Relaxed structures: amorphous SiO2/HfO2 with an oxide layer of 75% Sn and 25% Dy

Each slab has the added oxide between SiO2 below and HfO2 above. Learned potentials melted, quenched and relaxed it. DFT then relaxed only its middle, for up to 12 steps.

A slab (Dy2Hf24O111Si24Sn6), relaxed in r2SCAN:
167
Lattice="10.5 0 0 0 10.5 0 0 0 29" pbc="T T F"
O 9.397 2.346 5.004
O 0.727 4.237 5.038
O 8.346 4.826 5.011
Si 9.644 3.925 5.406
O 1.41 1.772 5.474
O 10.32 10.194 5.495
O 6.551 6.678 5.618
O 3.377 3.662 5.681
Si 10.37 1.303 5.79
Si 1.814 3.294 5.884
O 2.364 9.515 5.999
Si 7.235 5.285 6.128
O 4.699 8.564 6.223
O 6.019 4.172 6.273
Si 0.819 9.331 6.45
O 4.219 6.012 6.543
Si 5.361 7.169 6.61
Si 4.443 4.417 6.665
O 0.429 7.787 6.778
O 9.6 4.135 6.993
Si 3.451 9.07 7.127
O 9.992 1.498 7.372
O 1.483 3.366 7.482
O 7.773 5.666 7.637
O 0.869 9.965 7.95
O 2.749 7.837 7.965
Si 0.24 4.218 8.111
Si 1.226 7.245 8.127
O 5.928 7.349 8.137
O 4.053 10.207 8.13
O 4.112 3.984 8.19
O 0.948 5.666 8.223
Si 10.428 0.563 8.625
Si 7.231 6.674 8.81
O 8.103 7.97 9.247
O 9.077 10.418 9.261
Si 4.872 0.074 9.49
O 0.581 7.828 9.484
O 6.429 10.095 9.466
O 4.763 1.692 9.566
Si 4.148 3.191 9.607
O 10.405 3.659 9.55
O 0.75 1.286 9.839
Si 7.895 9.473 9.868
O 2.611 3.136 10.132
O 6.971 5.753 10.099
Si 1.058 2.794 10.338
O 5.033 4.05 10.649
O 4.12 9.889 10.775
Si 1.01 7.623 11.018
O 2.642 7.653 11.037
Si 6.461 4.633 11.15
O 7.532 3.433 11.304
O 0.511 6.123 11.437
O 7.997 9.394 11.489
Si 3.815 8.574 11.666
O 0.704 3.347 11.832
O 5.216 7.756 11.853
O 0.388 8.785 11.924
O 9.665 1.203 12.449
Si 0.456 4.87 12.434
O 6.241 5.399 12.587
Sn 8.748 2.886 12.75
Sn 9.426 9.788 12.768
O 9.485 4.701 13.114
Si 5.632 6.803 13.126
O 3.235 8.903 13.179
O 1.617 5.136 13.532
O 4.179 6.54 13.868
O 7.425 2.778 14.199
O 6.616 7.472 14.219
Si 3.412 7.858 14.408
O 8.122 10.356 14.486
O 10.074 8.831 14.557
O 0.633 2.995 14.829
Si 1.8 4.138 14.81
O 3.313 3.605 14.973
O 2.208 7.536 15.466
O 4.415 8.612 15.488
Si 8.986 9.471 15.602
Sn 7.281 1.383 15.674
Dy 7.215 4.445 15.942
Dy 0.083 6.849 16.015
O 1.28 4.988 16.118
O 5.75 2.644 16.164
Sn 6.277 8.09 16.182
O 8.295 8.149 16.257
O 8.662 2.602 16.496
O 9.121 5.292 16.573
O 5.852 6.103 16.589
O 6.43 10.352 16.607
Sn 3.84 2.725 16.667
Hf 0.06 3.305 16.77
O 2.133 9.993 16.829
O 9.434 10.469 16.767
O 1.963 2.295 17.16
Sn 3.215 8.418 17.174
O 5.147 8.789 17.931
O 4.147 4.004 18.144
O 10.482 7.178 18.178
O 3.977 1.28 18.345
O 7.208 4.359 18.283
O 3.67 6.801 18.364
Hf 1.791 0.604 18.457
O 7.202 1.626 18.526
O 0.074 1.908 18.457
O 0.113 4.433 18.49
Hf 5.432 5.566 18.602
O 7.226 6.847 18.605
Hf 9.006 0.587 18.694
Hf 8.943 5.621 18.71
Hf 5.736 0.189 18.786
O 7.665 9.668 19.149
O 2.514 9.203 19.199
O 0.092 9.948 19.352
Hf 0.424 8.062 19.919
Hf 3.77 2.945 19.999
Hf 7.209 3.043 20.025
Hf 0.345 3.208 20.096
Hf 3.807 7.998 20.102
Hf 7.089 8.088 20.118
O 5.484 4.152 20.229
O 2.135 4.019 20.268
O 8.907 4.266 20.282
O 5.389 9.358 20.348
O 2.062 1.494 20.361
O 5.452 6.747 20.442
O 9.081 7.114 20.42
O 5.534 1.572 20.475
O 8.968 1.636 20.5
O 2.014 7.036 20.586
O 0.259 2.762 22.156
O 3.765 2.758 22.154
O 7.265 2.76 22.155
O 0.257 8.013 22.168
O 3.764 8.01 22.166
O 7.266 8.012 22.167
O 0.266 0.233 22.355
O 3.766 0.231 22.352
O 7.267 0.232 22.355
O 0.267 5.486 22.362
O 3.767 5.484 22.358
O 7.268 5.485 22.359
Hf 2.016 1.347 22.637
Hf 5.518 1.346 22.637
Hf 9.016 1.35 22.64
Hf 2.017 6.599 22.651
Hf 5.519 6.598 22.651
Hf 9.016 6.602 22.654
Hf 0.267 4.01 23.743
Hf 3.767 4.009 23.74
Hf 7.268 4.009 23.742
Hf 0.265 9.266 23.75
Hf 3.766 9.265 23.746
Hf 7.266 9.264 23.749
O 2.015 2.716 24.108
O 5.516 2.715 24.109
O 9.015 2.717 24.115
O 2.014 7.97 24.121
O 5.515 7.969 24.123
O 9.014 7.97 24.129
O 2.02 5.157 24.174
O 5.517 5.156 24.173
O 9.018 5.158 24.175
O 2.018 10.412 24.168
O 5.515 10.412 24.169
O 9.017 10.413 24.171

A slab (Dy2Hf24O111Si24Sn6), relaxed in r2SCAN:
167
Lattice="10.5 0 0 0 10.5 0 0 0 29" pbc="T T F"
O 9.19 0.723 5.074
O 6.332 1.3 5.053
O 3.861 0.31 5.217
O 1.359 10.039 5.3
O 3.289 8.157 5.48
O 3.444 5.372 5.633
Si 7.74 1.018 5.828
Si 10.483 0.13 5.945
Si 4.929 1.329 5.907
Si 2.856 9.693 5.863
O 4.402 2.863 5.987
Si 3.821 6.833 6.259
O 5.456 6.79 6.277
O 7.414 4.981 6.546
O 1.947 3.514 6.632
Si 3.469 4.04 6.582
O 8.003 7.577 6.642
O 7.447 10.14 6.609
O 0.426 1.409 6.815
O 7.867 2.301 6.814
O 9.841 3.925 6.78
O 9.927 9.384 6.818
Si 6.879 6.454 6.971
Si 0.567 2.962 7.207
Si 8.284 3.799 7.242
Si 8.409 9.022 7.247
O 5.157 0.792 7.441
O 3.045 9.826 7.493
O 3.082 6.84 7.738
O 3.98 4.497 8.088
O 5.314 8.679 8.261
Si 4.472 10.071 8.266
O 6.716 6.516 8.59
O 0.556 2.949 8.825
O 8.104 3.951 8.834
O 8.279 9.181 8.839
Si 3.402 5.725 8.957
Si 5.699 7.523 9.371
O 7.72 1.332 9.59
O 4.216 0.108 9.735
O 4.406 6.624 9.844
O 10.201 0.642 9.908
Si 8.656 10.489 9.863
Si 7.961 2.895 10.093
O 2.517 4.916 10.081
Si 0.181 2.218 10.204
O 3.911 2.588 10.795
O 6.097 8.124 10.808
O 9.386 2.93 10.85
Si 4.145 1.003 11.057
O 1.409 2.657 11.159
O 6.858 3.33 11.162
Si 2.694 3.665 11.166
O 8.315 9.833 11.28
O 2.823 0.417 11.853
O 5.372 0.587 12.018
O 5.656 5.34 11.956
Sn 5.377 7.194 12.418
Si 6.339 3.998 12.544
O 2.976 4.286 12.626
Sn 7.056 10.338 12.654
O 3.845 8.503 12.839
O 7.863 1.641 13.034
Si 2.978 9.86 13.033
O 5.335 2.995 13.345
O 6.839 8.289 13.307
O 1.531 9.296 13.536
O 9.577 10.387 13.631
O 10.449 2.352 13.695
O 7.456 4.484 13.655
Si 9.153 1.441 13.945
O 4.646 6.503 14.221
O 3.711 0.04 14.336
Sn 3.068 5.27 14.391
Si 0.165 9.476 14.384
O 1.135 4.8 14.499
Hf 4.267 2.083 14.675
O 9.883 8.104 14.69
O 6.995 10.299 14.734
Si 7.785 4.882 15.185
Sn 7.626 8.35 15.18
Dy 3.858 8.355 15.349
Sn 0.417 3.185 15.387
O 8.098 6.469 15.425
O 3.818 3.81 15.547
O 2.285 6.879 15.485
O 8.892 1.638 15.586
O 2.126 1.81 15.586
O 9.273 4.384 15.61
Dy 0.107 6.287 15.789
O 0.532 10.232 15.773
O 5.629 1.779 16.053
O 6.628 4.469 16.227
O 5.851 8.43 16.315
Si 1.702 0.528 16.533
Hf 7.343 0.748 16.512
O 8.513 9.372 16.705
O 2.805 9.877 16.906
O 0.91 4.068 17.124
Hf 5.568 3.479 17.514
O 1.169 1.377 17.864
O 0.075 6.949 17.939
O 7.285 2.279 17.99
O 3.882 4.63 18.027
O 3.972 2.112 18.089
O 4 7.374 18.077
Hf 2.313 3.358 18.315
O 7.553 7.333 18.299
Sn 5.841 8.453 18.335
Hf 9.289 8.577 18.423
O 6.832 10.271 18.391
O 0.625 9.421 18.504
Hf 2.541 8.812 18.758
O 4.427 9.673 19.105
O 5.988 4.785 19.244
Hf 3.982 5.95 19.538
O 9.193 4.882 19.561
O 9.096 10.193 19.64
Hf 0.454 0.664 19.71
Hf 7.628 1.202 19.682
O 2.053 4.875 19.655
Hf 0.318 5.947 19.688
Hf 3.959 0.998 19.752
Hf 7.535 5.918 19.75
O 2.218 2.231 20.119
O 2.281 7.333 20.119
O 5.706 7.308 20.136
O 2.281 10.248 20.113
O 5.745 1.897 20.23
O 9.393 2.092 20.17
O 9.319 7.421 20.214
O 0.511 0.94 21.818
O 4.007 0.941 21.82
O 7.51 0.94 21.819
O 0.511 6.191 21.822
O 4.008 6.19 21.823
O 7.507 6.192 21.823
O 0.508 3.462 22.011
O 4.009 3.463 22.015
O 7.509 3.463 22.014
O 0.508 8.712 22.013
O 4.012 8.715 22.012
O 7.508 8.712 22.017
Hf 2.258 2.345 22.304
Hf 5.758 2.345 22.304
Hf 9.259 2.345 22.303
Hf 2.26 7.595 22.306
Hf 5.758 7.594 22.309
Hf 9.259 7.594 22.308
Hf 0.509 4.928 23.401
Hf 4.008 4.929 23.404
Hf 7.509 4.929 23.402
Hf 0.509 10.179 23.4
Hf 4.01 10.179 23.401
Hf 7.509 10.178 23.402
O 2.257 0.969 23.776
O 5.76 0.963 23.771
O 9.259 0.965 23.772
O 2.256 3.777 23.83
O 5.76 3.773 23.833
O 9.259 3.775 23.831
O 2.259 6.219 23.779
O 5.756 6.214 23.779
O 9.259 6.215 23.776
O 2.26 9.029 23.829
O 5.758 9.023 23.838
O 9.26 9.025 23.834

A slab (Dy2Hf24O111Si24Sn6), relaxed in r2SCAN:
167
Lattice="10.5 0 0 0 10.5 0 0 0 29" pbc="T T F"
O 3.067 4.83 5.18
O 4.667 7.1 5.248
O 5.625 4.54 5.3
O 2.52 8.545 5.375
O 5.421 1.825 5.561
O 1.335 2.779 5.589
O 0.708 10.421 5.632
Si 4.436 5.567 5.694
O 0.04 7.7 5.71
O 4.965 9.688 5.692
O 9.241 5.176 5.82
Si 4.02 8.399 5.984
O 3.071 0.876 6.081
O 7.597 3.036 6.059
Si 1.106 8.886 6.092
Si 1.522 1.25 6.195
Si 5.995 3.208 6.165
Si 2.011 4.146 6.222
Si 4.64 0.647 6.326
Si 10.241 6.297 6.488
O 1.077 5.396 6.676
Si 8.636 4.002 6.79
O 4.352 5.691 7.315
O 9.753 3.099 7.531
O 2.792 3.655 7.575
O 3.855 8.33 7.614
O 1.115 1.322 7.74
O 5.402 3.393 7.689
O 1.316 8.785 7.719
O 5.012 0.699 7.91
O 7.817 4.798 7.946
O 9.558 6.74 7.907
Si 4.153 4.334 8.174
Si 10.461 2.067 8.548
Si 2.661 8.774 8.636
Si 8.626 5.834 8.875
O 9.387 0.933 9.02
O 2.881 10.274 9.142
Si 4.34 0.451 9.352
O 4.097 4.601 9.719
O 9.804 5.099 9.67
O 0.501 2.837 9.879
O 7.734 6.559 10.008
O 2.816 7.867 10.01
O 3.956 1.831 10.142
O 5.265 10.079 10.283
Si 9.005 0.323 10.47
O 5.423 7.471 10.575
Si 10.427 4.101 10.718
O 8.256 9.44 10.675
O 7.898 1.352 11.193
Si 6.624 6.548 11.153
Si 3.9 7.563 11.182
O 10.387 0.424 11.342
Si 4.472 4.746 11.255
O 6.07 5.039 11.432
O 1.139 4.825 11.522
Si 3.668 1.92 11.722
O 9.233 3.797 11.765
O 3.689 6.045 11.79
Dy 6.549 9.928 11.899
O 4.029 3.468 12.106
O 2.178 1.513 12.161
Si 0.802 0.771 12.607
O 4.831 1.077 12.55
O 6.955 7.253 12.626
O 4.019 8.437 12.559
Sn 8.465 2.385 12.802
Si 0.969 5.454 13.005
O 9.924 6.026 13.19
O 1.781 6.787 13.378
O 10.372 1.869 13.494
O 1.054 9.998 13.515
O 7.337 0.945 13.641
O 7.063 3.45 13.972
Sn 5.541 2.037 14.137
O 1.194 4.257 14.091
Si 6.799 7.605 14.233
Sn 3.36 7.527 14.264
O 6.979 9.184 14.333
O 3.779 2.715 14.616
O 5.361 7.267 14.965
Sn 9.76 6.492 15.055
O 7.806 6.767 15.203
Hf 0.342 2.964 15.333
O 2.829 9.03 15.371
O 9.488 9.626 15.445
Sn 0.955 9.63 15.471
Hf 7.88 0.172 15.554
O 3.33 5.946 15.624
O 8.831 2.108 15.662
O 9.473 4.58 15.653
O 5.897 1.084 15.84
O 1.346 1.255 15.998
Hf 7.594 3.844 15.998
O 5.679 4.61 16.029
Sn 3.611 3.96 16.069
O 0.592 7.444 16.082
O 1.624 3.858 16.756
Hf 5.277 6.461 17.013
O 6.984 2.718 17.541
O 3.766 7.637 17.495
O 0.917 9.863 17.546
O 7.275 10.251 17.541
O 3.93 2.41 17.552
Dy 1.987 6.266 17.562
O 7.714 5.32 17.7
O 3.949 5.061 17.842
O 3.937 10.35 17.849
Hf 2.249 0.964 17.855
Hf 5.64 1.101 17.927
O 10.439 5.462 18.078
Si 8.984 6.026 18.501
O 5.939 7.714 18.564
O 9.002 7.636 18.678
O 9.208 2.824 19.128
Hf 3.931 8.778 19.111
O 1.897 2.395 19.193
Hf 7.427 9.065 19.191
Hf 7.31 3.645 19.316
Hf 0.428 3.737 19.292
Hf 3.948 3.689 19.343
O 1.979 7.739 19.259
Hf 0.461 9.035 19.294
O 5.6 2.344 19.561
O 5.683 10.107 19.691
O 2.087 10.274 19.728
O 2.162 4.905 19.754
O 5.629 4.884 19.774
O 9.153 10.025 19.764
O 8.844 5.204 19.885
O 0.366 3.771 21.411
O 3.863 3.769 21.412
O 7.363 3.77 21.41
O 0.365 9.021 21.409
O 3.863 9.02 21.41
O 7.365 9.02 21.407
O 0.366 1.048 21.603
O 3.865 1.047 21.604
O 7.364 1.047 21.603
O 0.365 6.298 21.604
O 3.865 6.296 21.607
O 7.366 6.297 21.603
Hf 2.114 5.183 21.896
Hf 5.614 5.183 21.895
Hf 9.115 5.184 21.894
Hf 2.114 10.434 21.894
Hf 5.614 10.434 21.893
Hf 9.115 10.435 21.892
Hf 0.366 2.519 22.993
Hf 3.865 2.519 22.995
Hf 7.365 2.519 22.994
Hf 0.365 7.771 22.994
Hf 3.866 7.769 22.994
Hf 7.365 7.77 22.991
O 2.116 1.372 23.418
O 5.615 1.374 23.418
O 9.114 1.372 23.417
O 2.112 3.814 23.37
O 5.614 3.815 23.369
O 9.114 3.813 23.367
O 2.115 6.623 23.419
O 5.616 6.625 23.417
O 9.115 6.623 23.419
O 2.113 9.065 23.367
O 5.615 9.065 23.366
O 9.113 9.064 23.364

A slab (Dy2Hf24O111Si24Sn6), relaxed in r2SCAN:
167
Lattice="10.5 0 0 0 10.5 0 0 0 29" pbc="T T F"
O 4.816 9.271 5.206
O 5.303 1.534 5.332
O 2.946 6.941 5.429
O 7.318 10.379 5.417
O 1.127 8.597 5.52
O 5.71 4.229 5.633
Si 5.718 0.02 5.779
O 1.994 0.681 5.849
O 5.503 6.865 5.914
Si 4.252 7.87 5.922
O 0.053 6.23 5.996
O 7.854 5.862 6.132
Si 1.434 7.113 6.115
O 9.991 10.393 6.123
Si 5.011 2.874 6.214
O 3.381 3.003 6.18
O 0.699 2.908 6.289
Si 1.025 9.971 6.348
Si 8.499 0.38 6.429
O 8.59 2.023 6.407
Si 6.28 5.552 6.42
Si 2.096 2.129 6.605
Si 9.253 5.872 6.964
Si 9.8 2.844 7.136
O 5.594 0.103 7.403
O 3.852 8.416 7.388
O 9.397 4.352 7.503
O 1.685 7.072 7.734
O 5.571 2.79 7.759
O 1.512 9.627 7.878
O 8.112 10.235 7.872
O 6.005 5.307 8.021
O 2.183 1.842 8.21
O 9.069 6.907 8.227
Si 2.499 8.381 8.27
O 10.091 1.973 8.473
Si 6.66 10.375 8.584
Si 5.738 3.947 8.897
Si 0.99 1.926 9.328
O 6.781 9.014 9.489
O 4.3 4.294 9.551
O 6.172 0.979 9.744
Si 9.479 6.616 9.778
O 2.616 8.105 9.861
O 6.835 3.679 10.037
O 0.561 6.439 10.038
O 1.332 3.287 10.149
O 0.797 0.654 10.319
O 8.832 5.248 10.31
O 8.966 7.847 10.629
Si 7.853 9.003 10.728
O 8.709 10.387 10.685
Si 1.797 7.076 10.818
Sn 3.033 3.824 10.909
Si 5.149 0.819 10.993
Si 7.595 4.634 11.104
O 4.553 9.845 11.106
O 4.059 2.033 11.199
Si 10.029 0.523 11.369
O 2.765 5.833 11.431
O 9.688 2.07 11.704
O 6.642 5.766 11.784
O 7.099 8.768 12.111
O 1.419 7.718 12.265
O 8.049 3.833 12.431
O 5.74 0.903 12.64
O 10.436 10.287 12.712
O 5.236 3.916 12.813
Si 9.324 3.001 12.946
O 2.566 3.344 12.861
Sn 5.401 9.271 12.891
Si 5.976 5.288 13.203
O 0.051 4.031 13.26
O 3.581 8.647 13.342
Sn 4.353 2.251 13.382
Sn 2.857 6.775 13.406
O 4.816 6.377 13.629
Dy 1.605 9.65 13.752
O 2.891 0.91 13.889
Si 1.482 3.881 13.985
O 8.933 2.225 14.3
O 2.064 5.303 14.469
O 6.859 5.508 14.562
O 6.12 8.674 14.624
O 1.771 7.763 15.065
O 4.321 2.655 15.318
O 1.307 2.988 15.354
Hf 5.931 7.04 15.528
O 0.89 0.208 15.781
Sn 9.581 1.179 15.791
Hf 2.882 1.394 15.88
O 8.235 10.276 15.95
O 4.049 10.28 16.048
O 4.062 6.857 16.123
Si 2.541 7.277 16.366
O 9.372 2.871 17.191
Dy 0.819 4.21 17.352
O 1.999 6.106 17.369
O 6.252 8.239 17.362
O 6.189 5.587 17.513
O 2.548 8.482 17.504
O 6.251 3.039 17.645
O 2.938 3.236 17.55
O 9.504 5.535 17.671
O 9.753 8.41 17.666
O 6.197 0.273 17.812
O 9.752 0.447 17.806
O 2.532 0.58 17.835
Hf 7.94 9.593 17.786
Hf 4.502 9.669 17.835
Sn 4.642 4.175 17.974
Hf 7.922 4.261 17.987
Hf 0.857 9.677 18.04
O 0.874 2.866 19.119
Hf 9.685 6.944 19.14
Hf 6.161 6.986 19.128
Hf 6.223 1.647 19.238
O 4.393 8.041 19.228
Hf 9.682 1.77 19.28
Hf 2.689 1.888 19.308
Hf 2.528 6.96 19.258
O 7.876 8.032 19.323
O 4.507 2.84 19.535
O 7.986 2.89 19.47
O 4.292 5.534 19.463
O 0.94 8.179 19.48
O 4.384 0.327 19.628
O 7.959 0.313 19.629
O 7.8 5.514 19.63
O 0.872 0.349 19.728
O 0.926 5.619 19.672
O 6.142 1.447 21.314
O 9.646 1.446 21.319
O 2.646 1.451 21.313
O 2.648 6.701 21.32
O 6.144 6.697 21.323
O 9.643 6.697 21.323
O 2.64 4.174 21.515
O 6.142 4.173 21.514
O 9.646 4.17 21.514
O 2.642 9.425 21.518
O 6.144 9.42 21.513
O 9.643 9.421 21.51
Hf 0.892 0.037 21.799
Hf 4.395 0.035 21.801
Hf 7.893 0.036 21.8
Hf 0.893 5.285 21.807
Hf 4.392 5.287 21.808
Hf 7.895 5.287 21.805
Hf 2.643 2.698 22.9
Hf 6.141 2.7 22.898
Hf 9.644 2.7 22.901
Hf 6.144 7.949 22.905
Hf 2.643 7.951 22.904
Hf 9.644 7.953 22.902
O 0.901 1.405 23.273
O 4.395 1.405 23.272
O 7.886 1.408 23.27
O 0.891 3.845 23.333
O 4.389 3.845 23.328
O 7.895 3.847 23.325
O 0.899 6.657 23.277
O 4.394 6.654 23.282
O 7.895 6.657 23.278
O 0.889 9.098 23.327
O 4.395 9.095 23.326
O 7.894 9.098 23.326

A slab (Dy2Hf24O111Si24Sn6), relaxed in r2SCAN:
167
Lattice="10.5 0 0 0 10.5 0 0 0 29" pbc="T T F"
O 3.835 1.949 5.135
O 5.42 7.312 5.133
O 4.566 9.791 5.217
O 7.179 9.641 5.295
O 4.214 4.76 5.382
O 2.009 0.063 5.568
O 0.617 8.298 5.625
O 9.753 10.49 5.627
O 2.869 7.014 5.673
Si 5.799 8.831 5.7
Si 3.579 0.453 5.778
O 0.619 5.64 5.761
Si 4.319 6.324 5.877
O 7.817 1.751 5.984
Si 3.627 3.347 5.981
Si 8.202 0.136 6.107
Si 0.658 9.84 6.123
O 2.006 3.444 6.158
Si 1.352 7.005 6.221
O 9.778 3.491 6.269
Si 0.667 4.243 6.591
Si 8.435 2.931 6.969
O 5.976 8.555 7.293
O 3.978 0.544 7.356
O 4.425 3.103 7.376
O 7.401 4.099 7.492
O 4.625 6.351 7.48
O 0.725 9.852 7.732
O 8.092 10.269 7.702
O 1.272 7.04 7.855
Si 4.677 1.736 8.215
O 0.771 4.534 8.19
O 8.822 2.155 8.336
Si 5.634 7.336 8.306
O 6.238 1.427 8.539
Si 7.788 0.97 8.75
O 6.863 6.361 8.755
Si 7.095 4.76 8.951
Si 0.98 5.94 9.019
Si 1.23 9.73 9.241
O 2.485 8.719 9.424
O 5.027 8.095 9.593
O 1.798 0.682 9.689
O 4.04 1.95 9.723
O 5.787 4.169 9.657
O 8.384 4.4 9.871
O 10.128 6.278 9.857
O 2.204 5.887 10.07
O 7.907 0.469 10.271
O 0.048 9.333 10.259
Si 3.762 8.656 10.413
Si 3.05 1.018 10.633
O 10.021 1.853 10.84
Si 9.383 5.205 10.85
O 3.899 10.175 11.017
Sn 5.258 3.474 11.44
Si 8.786 1.056 11.476
O 0.149 4.441 11.534
Si 2.847 6.052 11.562
O 3.574 7.578 11.616
O 3.868 4.849 11.779
O 2.543 1.97 11.854
Si 10.441 9.108 11.873
O 8.365 5.694 12.026
Sn 0.731 2.696 12.095
O 9.466 7.892 12.115
O 9.526 10.399 12.425
O 7.951 1.784 12.633
O 1.339 9.039 12.596
O 1.878 6.242 12.84
Si 8.63 6.917 13.07
O 7.215 7.652 13.468
Sn 2.526 7.89 13.823
O 0.003 2.261 13.867
Hf 8.731 0.947 14.337
O 9.45 6.465 14.346
O 3.134 9.664 14.407
O 4.235 7.018 14.587
Si 6.985 8.667 14.735
O 5.701 9.631 14.732
O 8.305 9.589 14.89
O 4.432 1.395 14.987
Si 4.302 10.285 15.294
O 7.224 1.641 15.427
O 1.494 7.553 15.53
O 1.639 4.487 15.571
Sn 0.548 2.748 15.794
Sn 5.562 2.782 15.817
O 4.247 4.299 15.797
O 6.753 4.487 15.834
Sn 0.229 6.018 15.778
O 2.004 1.357 15.907
Hf 5.336 6.102 15.858
O 6.814 7.664 16.007
O 9.616 1.29 16.144
O 9.662 4.254 16.109
O 3.989 10.032 16.916
O 9.23 6.566 17.185
Hf 2.85 4.462 17.369
Hf 8.158 4.726 17.418
O 4.034 6.279 17.379
Hf 7.923 1.115 17.497
O 6.132 2.208 17.631
Dy 2.594 8.069 17.602
O 3.751 2.686 17.715
O 1.24 2.902 17.748
O 1.344 6.07 17.68
O 1.345 9.847 17.753
O 6.936 9.76 17.808
Hf 2.503 1.058 17.925
O 6.61 6.158 17.888
O 8.484 2.902 18.044
Hf 7.744 7.901 17.99
O 9.311 0.612 18.864
O 4.244 8.138 19.147
O 9.388 8.174 19.125
O 4.043 0.807 19.341
Hf 5.137 2.696 19.331
Dy 10.246 2.848 19.341
O 3.952 4.578 19.288
O 9.158 4.952 19.253
Hf 5.159 6.221 19.333
Hf 0.104 6.315 19.288
Hf 5.408 9.833 19.284
Hf 0.168 9.774 19.355
O 1.399 7.983 19.734
O 1.344 1.032 19.751
O 6.568 1.059 19.823
O 6.401 4.417 19.768
O 1.215 4.606 19.849
O 6.683 7.964 19.759
O 0.172 2.758 21.438
O 5.417 2.774 21.437
O 0.175 6.261 21.44
O 5.42 6.264 21.437
O 0.169 9.767 21.433
O 5.419 9.762 21.43
O 2.696 2.768 21.637
O 7.945 2.768 21.632
O 2.699 6.265 21.633
O 7.951 6.262 21.627
O 2.696 9.767 21.625
O 7.943 9.763 21.636
Hf 1.581 1.016 21.919
Hf 6.833 1.016 21.919
Hf 1.583 4.516 21.924
Hf 6.83 4.516 21.922
Hf 1.583 8.017 21.917
Hf 6.832 8.011 21.918
Hf 4.167 2.768 23.023
Hf 9.417 2.763 23.02
Hf 4.168 6.266 23.023
Hf 9.416 6.262 23.02
Hf 4.167 9.765 23.013
Hf 9.419 9.763 23.018
O 0.21 1.011 23.392
O 3.02 1.014 23.444
O 5.459 1.018 23.385
O 8.27 1.017 23.446
O 0.21 4.511 23.394
O 5.461 4.519 23.397
O 8.269 4.516 23.448
O 0.21 8.018 23.387
O 3.02 8.02 23.444
O 5.46 8.016 23.39
O 8.27 8.009 23.446
O 3.019 4.519 23.454
